Relaxed point defects in SiZn2AlPSe4 (I-4)

Each is one defect in a periodic cell, named by the atoms that it adds and removes. Nearby atoms may have rearranged, and its site needn't be the most stable one. Unless it was free, the lattice is the bulk crystal's, which may come from another functional.

One P vacancy (Al16P15Se64Si16Zn32, charge -1), loosely relaxed in r2SCAN:
143
Lattice="10.8384 0 0 0 10.8384 0 2.7096 2.7096 27.6397" pbc="T T T"
Si 5.385 0.01 0.038
Si 5.428 5.387 0.034
Zn 8.087 8.085 0.001
Zn 8.238 2.687 0.063
Si 0.262 10.663 0.148
Zn 2.369 2.702 0.469
P 6.688 1.382 1.302
P 4.14 4.072 1.343
P 9.655 4.092 1.33
P 1.272 6.794 1.286
P 6.66 6.785 1.335
P 9.572 9.385 1.254
P 4.096 9.482 1.268
Zn 2.184 10.895 1.943
Si 0.473 2.888 2.359
Zn 8.236 10.883 2.486
Si 5.384 2.694 2.597
Zn 8.139 5.399 2.573
Zn 2.755 5.509 2.613
Si 10.81 8.1 2.589
Si 5.4 8.192 2.595
Se 9.757 1.634 3.692
Se 3.851 1.481 3.779
Se 1.438 9.377 3.823
Se 6.835 3.811 4.01
Se 4.037 7.045 4.045
Se 9.399 6.994 4.027
Se 6.832 9.372 3.967
Se 1.503 4.042 4.106
Zn 5.438 5.418 5.241
Zn 5.306 10.888 5.166
Zn 10.882 10.9 5.181
Zn 10.826 5.477 5.298
Se 1.428 1.439 6.717
Se 6.784 1.422 6.674
Se 3.993 4.044 6.72
Se 9.403 4.021 6.712
Se 6.842 6.845 6.715
Se 1.414 6.897 6.736
Se 3.976 9.464 6.718
Se 9.439 9.505 6.674
Al 5.409 8.156 8.142
Al 8.103 10.875 8.113
Al 5.409 2.736 8.152
Al 10.831 2.729 8.152
Al 8.13 5.439 8.159
Al 2.698 5.457 8.156
Al 10.825 8.197 8.158
Al 2.705 10.873 8.168
Se 4.137 1.298 9.626
Se 9.523 1.292 9.596
Se 1.273 4.176 9.613
Se 6.696 4.174 9.615
Se 4.132 6.718 9.614
Se 9.552 6.732 9.606
Se 1.276 9.614 9.635
Se 6.702 9.594 9.594
Zn 2.699 2.733 10.994
Zn 8.115 2.73 10.996
Zn 2.7 8.152 10.994
Zn 8.115 8.155 10.991
Se 6.617 1.358 12.397
Se 12.033 1.363 12.393
Se 4.212 4.078 12.408
Se 9.631 4.076 12.404
Se 6.617 6.784 12.395
Se 12.036 6.78 12.395
Se 4.214 9.497 12.407
Se 9.629 9.498 12.406
Si 5.415 2.712 13.812
Si 10.835 2.715 13.812
Zn 2.703 5.433 13.809
Zn 8.119 5.429 13.806
Si 5.415 8.134 13.815
Si 10.833 8.134 13.81
Zn 8.122 10.85 13.811
Zn 2.7 10.85 13.805
Se 4.047 1.521 15.226
Se 9.47 1.521 15.228
Se 6.788 3.9 15.223
Se 12.206 3.905 15.223
Se 4.051 6.939 15.231
Se 9.466 6.94 15.224
Se 6.788 9.323 15.226
Se 12.206 9.322 15.222
Zn 5.42 5.411 16.595
Zn 10.835 5.419 16.59
Zn 5.419 10.841 16.594
Zn 10.84 10.837 16.593
Se 4.004 3.982 18.015
Se 9.417 3.992 18.006
Se 6.855 6.817 18.01
Se 12.269 6.818 18.012
Se 3.999 9.415 18.012
Se 9.42 9.419 18.021
Se 6.851 12.235 18.027
Se 12.274 12.233 18.021
Al 5.43 2.696 19.49
Al 10.843 2.697 19.47
Al 2.709 5.392 19.464
Al 8.136 5.4 19.468
Al 5.424 8.11 19.468
Al 10.844 8.113 19.476
Al 2.719 10.818 19.48
Al 8.132 10.82 19.486
Se 6.741 4.118 20.93
Se 12.134 4.119 20.922
Se 4.136 6.661 20.902
Se 9.549 6.677 20.916
Se 6.72 9.525 20.928
Se 12.153 9.523 20.93
Se 4.126 12.105 20.93
Se 9.556 12.106 20.923
Zn 2.713 2.697 22.387
Zn 8.181 2.71 22.399
Zn 2.715 8.054 22.367
Zn 8.122 8.076 22.381
Se 9.679 9.484 23.645
Se 4.263 4.09 23.669
Se 6.606 6.65 23.692
Se 12.009 6.661 23.67
Se 4.286 9.423 23.655
Se 6.606 12.168 23.672
Se 11.968 12.158 23.655
Se 9.656 4.1 23.813
Zn 2.681 10.761 25.001
Si 5.4 2.68 25.109
Zn 2.71 5.355 25.146
Si 5.429 8.033 25.106
Si 10.822 8.069 25.062
Zn 8.142 10.821 25.083
Si 10.908 2.697 25.182
Zn 8.041 5.363 25.264
P 4.079 12.126 26.25
P 6.794 9.335 26.339
P 12.141 9.391 26.312
P 4.058 6.805 26.435
P 9.526 6.808 26.414
P 9.471 12.28 26.385
P 12.328 3.89 26.515
P 6.565 3.999 26.558
Si 13.523 8.164 27.627
Zn 5.451 10.786 27.59

One P vacancy (Al16P15Se64Si16Zn32, charge -2, atomic moments summing to 0.5 μB), relaxed in r2SCAN:
143
Lattice="10.8384 0 0 0 10.8384 0 2.7096 2.7096 27.6397" pbc="T T T"
Zn 8.236 2.675 0.022
Si 5.433 5.379 0.039
Si 5.384 10.839 0.053
Si 0.281 10.812 0.202
Zn 2.373 2.601 0.492
P 9.608 9.415 1.243
P 6.701 1.38 1.301
P 4.154 4.042 1.337
P 9.645 4.073 1.314
P 1.268 6.792 1.286
P 6.694 6.772 1.322
P 4.116 9.486 1.318
Zn 2.24 10.953 2.004
Si 0.475 2.829 2.293
Zn 8.243 10.867 2.477
Si 5.416 2.695 2.612
Zn 8.159 5.391 2.555
Zn 2.762 5.49 2.582
Si 10.823 8.118 2.585
Si 5.438 8.178 2.578
Se 9.772 1.614 3.682
Se 3.927 1.521 3.869
Se 1.458 9.336 3.867
Se 6.875 3.821 4.019
Se 4.06 7.028 4.024
Se 9.405 6.993 4.015
Se 6.866 9.352 3.975
Se 1.503 4.015 4.064
Zn 5.456 5.416 5.22
Zn 10.841 5.462 5.239
Zn 5.361 10.882 5.153
Zn 10.901 10.879 5.155
Se 1.431 1.432 6.72
Se 6.812 1.421 6.697
Se 4.009 4.046 6.725
Se 9.42 4.028 6.714
Se 6.847 6.844 6.725
Se 1.415 6.88 6.731
Se 4.001 9.466 6.718
Se 9.447 9.503 6.685
Al 10.839 2.727 8.146
Al 2.706 5.455 8.149
Al 5.417 8.157 8.144
Al 10.835 8.187 8.148
Al 8.121 10.872 8.127
Al 5.42 2.733 8.151
Al 8.14 5.438 8.155
Al 2.716 10.868 8.157
Se 4.139 1.298 9.627
Se 9.541 1.293 9.609
Se 1.28 4.175 9.613
Se 6.704 4.177 9.62
Se 4.135 6.717 9.618
Se 9.559 6.73 9.61
Se 1.282 9.612 9.63
Se 6.708 9.596 9.605
Zn 2.701 2.735 10.988
Zn 8.122 2.732 10.989
Zn 2.701 8.153 10.986
Zn 8.122 8.155 10.987
Se 6.621 1.362 12.397
Se 12.037 1.363 12.396
Se 4.213 4.078 12.41
Se 9.632 4.078 12.407
Se 6.621 6.783 12.394
Se 12.039 6.782 12.395
Se 4.215 9.498 12.405
Se 9.632 9.497 12.409
Si 5.416 2.711 13.812
Si 10.836 2.715 13.812
Zn 2.702 5.432 13.81
Zn 8.12 5.429 13.808
Si 5.417 8.134 13.81
Si 10.835 8.131 13.811
Zn 2.701 10.847 13.806
Zn 8.123 10.85 13.811
Se 4.047 1.518 15.224
Se 9.471 1.521 15.228
Se 6.783 3.904 15.224
Se 12.206 3.904 15.225
Se 4.05 6.941 15.225
Se 9.467 6.939 15.225
Se 6.788 9.321 15.223
Se 12.203 9.323 15.223
Zn 5.411 5.414 16.599
Zn 10.835 5.417 16.598
Zn 5.413 10.831 16.596
Zn 10.832 10.832 16.602
Se 3.979 3.99 17.997
Se 9.414 3.993 18.008
Se 6.845 6.819 18.007
Se 12.258 6.822 18.013
Se 3.991 9.416 18.014
Se 9.406 9.416 18.015
Se 6.837 12.231 18.014
Se 12.262 12.231 18.02
Al 5.404 2.695 19.47
Al 10.833 2.693 19.481
Al 2.699 5.397 19.468
Al 8.121 5.397 19.47
Al 5.415 8.11 19.474
Al 10.828 8.114 19.481
Al 2.703 10.815 19.486
Al 8.121 10.822 19.482
Se 6.7 4.12 20.901
Se 12.125 4.122 20.915
Se 4.124 6.668 20.902
Se 9.535 6.676 20.912
Se 6.711 9.528 20.921
Se 12.137 9.522 20.928
Se 4.115 12.106 20.916
Se 9.528 12.111 20.918
Zn 2.701 2.696 22.404
Zn 8.108 2.704 22.391
Zn 2.705 8.063 22.394
Zn 8.115 8.083 22.397
Se 11.942 12.17 23.637
Se 4.257 4.083 23.673
Se 9.575 4.109 23.716
Se 6.583 6.675 23.689
Se 12 6.663 23.669
Se 4.26 9.434 23.682
Se 9.668 9.488 23.652
Se 6.576 12.145 23.678
Zn 2.668 10.823 25.034
Si 5.39 2.674 25.13
Si 10.844 2.746 25.133
Si 5.414 8.041 25.135
Si 10.82 8.073 25.07
Zn 8.125 10.821 25.107
Zn 2.691 5.344 25.169
Zn 8.03 5.358 25.233
P 12.15 9.392 26.311
P 4.058 12.178 26.31
P 9.511 6.802 26.395
P 6.779 9.345 26.37
P 9.463 12.289 26.372
P 12.273 3.863 26.462
P 6.579 3.995 26.55
P 4.066 6.782 26.455
Si 13.523 8.15 27.629
Zn 5.448 10.822 27.627
Zn 10.82 10.822 27.634

One Zn vacancy (Al16P16Se64Si16Zn31, charge -2), relaxed in r2SCAN:
143
Lattice="10.8384 0 0 0 10.8384 0 2.7096 2.7096 27.6397" pbc="T T T"
Si 5.42 0 -0.001
Si 10.836 0.001 0
Zn 2.71 2.713 0.002
Zn 8.129 2.713 -0.002
Si -0.001 5.421 -0.001
Si 5.42 5.421 -0.001
Zn 2.71 8.132 -0.002
Zn 8.129 8.132 -0.001
P 1.266 1.371 1.298
P 6.686 1.371 1.296
P 4.154 4.052 1.298
P 9.572 4.051 1.297
P 1.267 6.791 1.296
P 6.687 6.791 1.298
P 4.153 9.47 1.297
P 9.572 9.469 1.299
Si 5.421 2.712 2.596
Si 10.839 2.712 2.597
Zn 2.712 5.424 2.561
Zn 8.132 5.424 2.561
Si 5.421 8.132 2.596
Si 10.84 8.131 2.597
Zn 2.712 10.842 2.561
Zn 8.132 10.843 2.56
Se 4.016 1.554 4
Se 9.435 1.553 4.002
Se 1.411 3.868 3.999
Se 6.829 3.869 3.999
Se 4.016 6.973 4.001
Se 9.434 6.974 4.002
Se 1.409 9.289 4
Se 6.829 9.288 3.999
Zn 5.424 5.422 5.317
Zn 10.843 5.421 5.316
Zn 5.424 10.841 5.316
Zn 10.843 10.84 5.32
Se 1.429 1.41 6.737
Se 6.85 1.408 6.731
Se 3.994 4.011 6.726
Se 9.417 4.008 6.731
Se 1.425 6.832 6.732
Se 6.849 6.829 6.728
Se 3.993 9.432 6.729
Se 9.414 9.43 6.735
Al 5.418 2.708 8.189
Al 10.837 2.707 8.201
Al 2.714 5.421 8.192
Al 8.128 5.414 8.193
Al 5.42 8.13 8.189
Al 10.839 8.13 8.201
Al 2.712 10.837 8.201
Al 8.129 10.836 8.201
Se 4.128 1.288 9.631
Se 9.535 1.286 9.637
Se 1.307 4.135 9.625
Se 6.711 4.131 9.627
Se 4.13 6.702 9.626
Se 9.534 6.701 9.626
Se 1.306 9.549 9.637
Se 6.714 9.546 9.632
Zn 2.713 2.709 11.109
Zn 8.116 2.711 11.116
Zn 2.718 8.115 11.113
Zn 8.122 8.118 11.113
Se 6.613 1.321 12.422
Se 12.026 1.356 12.385
Se 4.242 4.083 12.423
Se 9.655 4.099 12.362
Se 6.593 6.749 12.426
Se 12.018 6.732 12.362
Se 4.22 9.512 12.42
Se 9.647 9.478 12.386
Si 5.415 2.688 13.837
Si 10.786 2.688 13.836
Zn 2.687 5.441 13.814
Zn 8.157 5.398 13.816
Si 10.891 8.147 13.835
Si 5.423 8.15 13.837
Zn 2.604 10.772 13.857
Zn 8.234 10.9 13.859
Se 4.028 1.496 15.214
Se 6.797 3.884 15.23
Se 12.204 3.914 15.202
Se 9.475 6.924 15.204
Se 4.043 6.955 15.231
Se 6.81 9.339 15.216
Se 12.078 9.365 15.242
Se 9.598 12.308 15.242
Zn 5.422 5.421 16.579
Zn 10.84 5.418 16.578
Zn 5.423 10.842 16.589
Se 3.984 3.997 17.996
Se 9.423 3.997 18.019
Se 6.856 6.844 17.998
Se 12.255 6.841 18.019
Se 3.981 9.443 18.019
Se 9.477 9.473 17.993
Se 6.86 12.239 18.022
Se 12.202 12.205 17.992
Al 5.416 2.692 19.437
Al 10.896 2.659 19.424
Al 2.694 5.415 19.437
Al 8.145 5.422 19.437
Al 5.421 8.151 19.436
Al 10.782 8.181 19.423
Al 8.187 10.773 19.42
Al 2.65 10.902 19.421
Se 6.698 4.153 20.891
Se 12.114 4.166 20.922
Se 4.142 6.684 20.888
Se 9.56 6.675 20.92
Se 6.695 9.578 20.919
Se 12.131 9.564 20.918
Se 4.145 12.096 20.916
Se 9.544 12.111 20.917
Zn 2.709 2.708 22.238
Zn 8.121 2.7 22.245
Zn 2.703 8.12 22.244
Zn 8.117 8.116 22.245
Se 4.241 4.096 23.649
Se 9.657 4.098 23.646
Se 12.009 6.733 23.65
Se 4.239 9.514 23.645
Se 9.657 9.515 23.643
Se 12.012 12.157 23.644
Se 6.586 6.734 23.653
Se 6.589 12.155 23.65
Si 5.419 2.71 25.042
Si 10.836 2.709 25.036
Si 5.413 8.13 25.041
Si 10.835 8.129 25.037
Zn 2.707 5.418 25.072
Zn 8.127 5.416 25.072
Zn 2.707 10.839 25.07
Zn 8.128 10.835 25.071
P 6.756 3.978 26.356
P 12.174 3.977 26.352
P 4.079 6.86 26.355
P 9.498 6.861 26.351
P 6.756 9.395 26.352
P 12.174 9.397 26.351
P 4.079 12.282 26.353
P 9.5 12.28 26.351

One Zn vacancy (Al16P16Se64Si16Zn31, charge -1, atomic moments summing to 0.6 μB), loosely relaxed in r2SCAN:
143
Lattice="10.8384 0 0 0 10.8384 0 2.7096 2.7096 27.6397" pbc="T T T"
Si 5.418 0 0.001
Si 10.836 0 0.004
Zn 2.709 2.712 0.002
Zn 8.128 2.713 0
Si 0 5.42 0.001
Si 5.42 5.42 0.004
Zn 2.709 8.131 0
Zn 8.128 8.131 -0.001
P 1.266 1.371 1.297
P 6.686 1.371 1.295
P 4.153 4.05 1.298
P 9.572 4.05 1.296
P 1.266 6.791 1.296
P 6.687 6.792 1.298
P 4.153 9.469 1.296
P 9.57 9.468 1.298
Si 5.422 2.711 2.598
Si 10.839 2.711 2.599
Zn 2.712 5.424 2.562
Zn 8.132 5.423 2.562
Si 5.42 8.13 2.598
Si 10.84 8.131 2.599
Zn 2.712 10.841 2.562
Zn 8.131 10.842 2.562
Se 4.016 1.553 4.001
Se 9.434 1.553 4.003
Se 1.41 3.869 4
Se 6.829 3.869 4.002
Se 4.015 6.972 4.004
Se 9.434 6.972 4.003
Se 1.41 9.288 4.002
Se 6.828 9.289 4.001
Zn 5.425 5.422 5.317
Zn 10.844 5.421 5.316
Zn 5.425 10.841 5.317
Zn 10.843 10.841 5.317
Se 1.428 1.407 6.743
Se 6.851 1.41 6.735
Se 3.993 4.011 6.731
Se 9.416 4.007 6.734
Se 1.427 6.833 6.736
Se 6.85 6.83 6.734
Se 3.992 9.43 6.732
Se 9.415 9.432 6.741
Al 5.419 2.709 8.186
Al 10.837 2.708 8.198
Al 2.711 5.421 8.19
Al 8.128 5.412 8.19
Al 5.418 8.128 8.186
Al 10.839 8.13 8.198
Al 2.713 10.835 8.2
Al 8.127 10.838 8.2
Se 4.14 1.277 9.633
Se 9.546 1.276 9.639
Se 1.295 4.146 9.629
Se 6.7 4.143 9.63
Se 4.139 6.691 9.629
Se 9.546 6.687 9.627
Se 1.294 9.559 9.641
Se 6.697 9.56 9.631
Zn 2.73 2.725 11.059
Zn 8.124 2.719 11.068
Zn 2.721 8.12 11.068
Zn 8.108 8.109 11.053
Se 6.63 1.337 12.423
Se 12.039 1.378 12.365
Se 4.245 4.081 12.425
Se 9.647 4.091 12.382
Se 12.033 6.747 12.38
Se 6.596 6.756 12.424
Se 4.21 9.503 12.427
Se 9.634 9.457 12.364
Si 5.418 2.689 13.835
Si 10.805 2.69 13.82
Zn 2.701 5.434 13.816
Zn 8.143 5.405 13.816
Si 5.422 8.147 13.835
Si 10.873 8.147 13.818
Zn 2.61 10.795 13.828
Zn 8.228 10.882 13.826
Se 4.027 1.494 15.216
Se 6.806 3.875 15.238
Se 12.207 3.906 15.209
Se 9.472 6.932 15.21
Se 4.034 6.963 15.24
Se 6.811 9.343 15.215
Se 12.057 9.399 15.23
Se 9.619 12.274 15.23
Zn 5.419 5.418 16.561
Zn 10.838 5.417 16.565
Zn 5.419 10.838 16.576
Se 3.974 3.979 17.993
Se 9.414 3.997 18.007
Se 12.259 6.837 18.008
Se 6.863 6.857 17.992
Se 3.973 9.438 18.01
Se 9.585 9.563 18.001
Se 12.092 12.114 18.002
Se 6.865 12.236 18.01
Al 5.424 2.686 19.438
Al 2.7 5.417 19.437
Al 8.138 5.419 19.437
Al 5.414 8.151 19.438
Al 8.18 10.815 19.443
Al 2.658 10.859 19.443
Al 10.848 2.685 19.454
Al 10.827 8.153 19.454
Se 6.699 4.147 20.887
Se 12.126 4.15 20.909
Se 4.138 6.69 20.887
Se 9.551 6.685 20.907
Se 12.141 9.547 20.94
Se 6.716 9.568 20.898
Se 4.12 12.108 20.899
Se 9.535 12.128 20.94
Zn 2.708 2.709 22.291
Zn 8.113 2.717 22.299
Zn 2.721 8.116 22.3
Zn 8.123 8.12 22.286
Se 4.249 4.103 23.646
Se 9.666 4.108 23.645
Se 6.584 6.733 23.646
Se 12.005 6.727 23.645
Se 4.254 9.523 23.645
Se 9.662 9.519 23.643
Se 6.58 12.152 23.645
Se 12.006 12.152 23.645
Si 5.417 2.708 25.048
Si 10.835 2.71 25.044
Si 5.416 8.128 25.048
Si 10.835 8.126 25.043
Zn 2.705 5.415 25.074
Zn 8.125 5.418 25.074
Zn 2.707 10.836 25.076
Zn 8.125 10.836 25.075
P 12.174 9.395 26.35
P 9.497 12.279 26.349
P 6.756 3.979 26.352
P 12.175 3.977 26.352
P 4.077 6.858 26.351
P 9.496 6.86 26.351
P 6.757 9.395 26.353
P 4.076 12.28 26.352

One Al vacancy (Al15P16Se64Si16Zn32, charge -3), relaxed in r2SCAN:
143
Lattice="10.8384 0 0 0 10.8384 0 2.7096 2.7096 27.6397" pbc="T T T"
Si 0.005 0.01 0.02
Zn 2.71 2.711 0.013
Zn 8.131 2.716 0.01
Si 5.422 5.423 0.029
Si 10.834 5.41 0.02
Zn 2.713 8.14 0.008
Zn 8.127 8.123 0.009
Si 5.416 10.837 0.029
P 1.271 1.379 1.306
P 6.689 1.375 1.291
P 9.569 4.042 1.306
P 4.15 4.051 1.295
P 1.263 6.796 1.274
P 6.696 6.786 1.313
P 4.144 9.473 1.313
P 9.577 9.465 1.276
Si 5.419 2.711 2.618
Si 10.84 2.712 2.639
Zn 2.69 5.42 2.57
Zn 8.141 5.411 2.623
Si 5.421 8.131 2.624
Si 10.838 8.129 2.599
Zn 8.148 10.845 2.567
Zn 2.704 10.852 2.622
Se 9.458 1.513 3.999
Se 4.002 1.581 4.026
Se 6.835 3.845 4.024
Se 1.38 3.912 4.002
Se 4.027 6.946 3.992
Se 9.448 6.987 3.984
Se 1.393 9.275 3.98
Se 6.814 9.317 3.992
Zn 5.444 5.415 5.404
Zn 5.39 10.847 5.401
Zn 10.75 5.402 5.482
Zn 10.927 10.862 5.472
Se 1.541 1.431 6.63
Se 9.297 3.989 6.63
Se 6.847 6.872 6.74
Se 3.99 9.388 6.74
Se 6.853 1.393 6.769
Se 3.982 4.029 6.772
Se 1.445 6.826 6.761
Se 9.397 9.436 6.759
Al 8.176 5.363 8.085
Al 2.664 10.897 8.086
Al 5.419 2.711 8.195
Al 5.423 8.135 8.185
Al 10.839 8.131 8.183
Al 2.661 5.384 8.299
Al 8.181 10.878 8.297
Se 4.122 1.264 9.619
Se 6.718 4.157 9.618
Se 4.198 6.688 9.635
Se 9.54 6.681 9.608
Se 1.305 9.574 9.61
Se 6.652 9.574 9.641
Se 9.575 1.131 9.75
Se 1.269 4.298 9.758
Zn 8.149 2.6 10.861
Zn 2.687 2.817 10.863
Zn 2.715 8.096 10.93
Zn 8.134 8.155 10.931
Se 1.242 1.388 12.398
Se 6.599 1.37 12.436
Se 4.241 4.049 12.438
Se 9.595 4.03 12.399
Se 6.65 6.782 12.421
Se 12.02 6.765 12.384
Se 4.19 9.479 12.422
Se 9.662 9.495 12.386
Si 5.423 2.711 13.838
Si 10.84 2.711 13.773
Zn 2.707 5.42 13.752
Zn 8.141 5.394 13.802
Si 5.422 8.132 13.793
Si 10.839 8.128 13.798
Zn 8.145 10.85 13.75
Zn 2.701 10.869 13.803
Se 9.465 1.525 15.218
Se 12.216 3.901 15.214
Se 4.036 6.948 15.217
Se 9.454 6.945 15.237
Se 6.81 9.316 15.213
Se 12.224 9.314 15.234
Se 4.033 1.529 15.271
Se 6.813 3.892 15.272
Zn 5.419 5.431 16.513
Zn 10.844 5.422 16.51
Zn 5.432 10.832 16.514
Zn 10.846 10.846 16.509
Se 4.003 4.022 18.006
Se 9.427 4.016 18.002
Se 6.836 6.827 18.008
Se 12.258 6.822 18.007
Se 4.007 9.431 18.003
Se 9.426 9.439 18.001
Se 6.84 12.238 18.01
Se 12.256 12.246 18.007
Al 5.419 2.71 19.442
Al 10.837 2.71 19.447
Al 2.708 5.418 19.448
Al 8.129 5.416 19.44
Al 5.418 8.129 19.449
Al 10.837 8.129 19.441
Al 2.711 10.836 19.439
Al 8.132 10.834 19.447
Se 6.712 4.141 20.901
Se 12.13 4.14 20.906
Se 4.126 6.695 20.905
Se 9.544 6.695 20.899
Se 6.712 9.559 20.906
Se 12.131 9.56 20.899
Se 4.127 12.113 20.899
Se 9.547 12.113 20.904
Zn 2.707 2.702 22.321
Zn 8.124 2.703 22.32
Zn 2.703 8.124 22.32
Zn 8.125 8.122 22.321
Se 4.25 4.101 23.635
Se 9.67 4.099 23.637
Se 6.579 6.733 23.639
Se 11.999 6.731 23.637
Se 4.251 9.518 23.638
Se 9.669 9.519 23.636
Se 6.58 12.151 23.637
Se 11.999 12.152 23.641
Si 5.418 2.71 25.059
Si 10.832 2.707 25.063
Zn 2.706 5.416 25.082
Zn 8.125 5.415 25.079
Si 5.417 8.128 25.063
Si 10.833 8.125 25.059
Zn 2.705 10.833 25.08
Zn 8.125 10.835 25.079
P 6.762 3.976 26.35
P 12.178 3.979 26.347
P 4.074 6.855 26.347
P 9.488 6.86 26.348
P 12.179 9.39 26.346
P 4.072 12.282 26.343
P 6.763 9.397 26.352
P 9.488 12.276 26.353

One Al vacancy (Al15P16Se64Si16Zn32, charge -2, atomic moments summing to 0.6 μB), relaxed in r2SCAN:
143
Lattice="10.8384 0 0 0 10.8384 0 2.7096 2.7096 27.6397" pbc="T T T"
Si 0.003 0.007 0.019
Zn 2.713 2.713 0.01
Zn 8.129 2.714 0.009
Si 5.418 5.421 0.023
Si 10.837 5.414 0.018
Zn 2.711 8.135 0.006
Zn 8.13 8.131 0.008
Si 5.42 10.839 0.023
P 1.268 1.382 1.303
P 6.688 1.376 1.301
P 4.152 4.049 1.304
P 9.573 4.042 1.303
P 1.264 6.795 1.288
P 6.687 6.796 1.303
P 4.152 9.466 1.303
P 9.575 9.469 1.291
Si 5.419 2.711 2.622
Si 10.839 2.712 2.633
Zn 2.694 5.417 2.575
Zn 8.134 5.42 2.579
Si 5.42 8.131 2.623
Si 10.839 8.131 2.606
Zn 2.708 10.843 2.581
Zn 8.145 10.849 2.575
Se 9.458 1.525 4.013
Se 4.01 1.555 4.016
Se 1.382 3.9 4.014
Se 6.836 3.864 4.011
Se 4.028 6.947 4.005
Se 9.431 6.981 3.987
Se 1.41 9.281 3.987
Se 6.819 9.309 4.003
Zn 5.43 5.398 5.387
Zn 10.735 5.401 5.428
Zn 5.424 10.856 5.387
Zn 10.941 10.86 5.425
Se 1.435 6.835 6.738
Se 6.857 6.842 6.731
Se 3.984 9.419 6.73
Se 9.405 9.425 6.74
Se 1.37 1.443 6.812
Se 6.877 1.428 6.758
Se 3.966 3.996 6.758
Se 9.472 3.977 6.816
Al 8.175 5.374 8.13
Al 2.665 10.885 8.128
Al 5.419 2.711 8.2
Al 5.419 8.131 8.163
Al 10.839 8.13 8.186
Al 2.651 5.385 8.253
Al 8.188 10.873 8.255
Se 4.115 1.28 9.63
Se 6.725 4.141 9.63
Se 4.174 6.687 9.616
Se 9.531 6.708 9.628
Se 1.308 9.554 9.627
Se 6.667 9.571 9.618
Se 9.586 1.13 9.74
Se 1.252 4.289 9.737
Zn 8.164 2.606 10.906
Zn 2.67 2.81 10.904
Zn 2.723 8.099 10.971
Zn 8.114 8.158 10.977
Se 1.224 1.378 12.391
Se 6.597 1.359 12.42
Se 9.611 4.042 12.393
Se 4.239 4.062 12.417
Se 6.628 6.773 12.41
Se 12.025 6.763 12.389
Se 4.209 9.482 12.41
Se 9.657 9.498 12.389
Si 5.419 2.713 13.821
Si 10.841 2.713 13.778
Zn 2.712 5.417 13.761
Zn 8.136 5.398 13.789
Si 5.422 8.131 13.799
Si 10.839 8.129 13.796
Zn 2.706 10.865 13.784
Zn 8.138 10.852 13.759
Se 4.035 1.527 15.245
Se 9.464 1.526 15.21
Se 6.807 3.893 15.245
Se 12.218 3.9 15.209
Se 4.034 6.947 15.212
Se 9.454 6.943 15.218
Se 6.81 9.319 15.209
Se 12.226 9.317 15.213
Zn 5.42 5.429 16.518
Zn 10.843 5.423 16.514
Zn 5.427 10.836 16.52
Zn 10.845 10.843 16.51
Se 4.005 4.022 17.998
Se 9.426 4.017 17.995
Se 6.836 6.825 18
Se 12.256 6.823 17.998
Se 4.005 9.433 17.997
Se 9.428 9.44 17.995
Se 6.84 12.24 18.001
Se 12.254 12.241 17.999
Al 5.419 2.709 19.44
Al 10.839 2.711 19.442
Al 2.708 5.419 19.443
Al 8.13 5.417 19.44
Al 5.419 8.129 19.445
Al 10.838 8.128 19.44
Al 2.711 10.837 19.439
Al 8.13 10.834 19.443
Se 6.711 4.141 20.898
Se 12.13 4.141 20.903
Se 4.127 6.694 20.901
Se 9.546 6.695 20.899
Se 6.711 9.56 20.903
Se 12.13 9.562 20.897
Se 4.127 12.114 20.899
Se 9.547 12.114 20.899
Zn 2.708 2.704 22.319
Zn 8.125 2.704 22.316
Zn 2.704 8.124 22.316
Zn 8.126 8.123 22.318
Se 4.252 4.103 23.639
Se 9.67 4.1 23.638
Se 6.581 6.734 23.641
Se 11.999 6.732 23.64
Se 4.251 9.52 23.638
Se 9.67 9.52 23.641
Se 6.581 12.152 23.641
Se 11.999 12.152 23.641
Si 5.416 2.709 25.058
Si 10.835 2.709 25.059
Zn 2.705 5.416 25.079
Zn 8.125 5.414 25.078
Si 5.415 8.128 25.059
Si 10.835 8.126 25.059
Zn 2.705 10.834 25.079
Zn 8.124 10.835 25.079
P 4.074 6.856 26.35
P 4.072 12.281 26.349
P 6.762 3.975 26.352
P 12.178 3.978 26.351
P 9.489 6.859 26.352
P 6.76 9.395 26.353
P 12.179 9.393 26.352
P 9.491 12.278 26.352
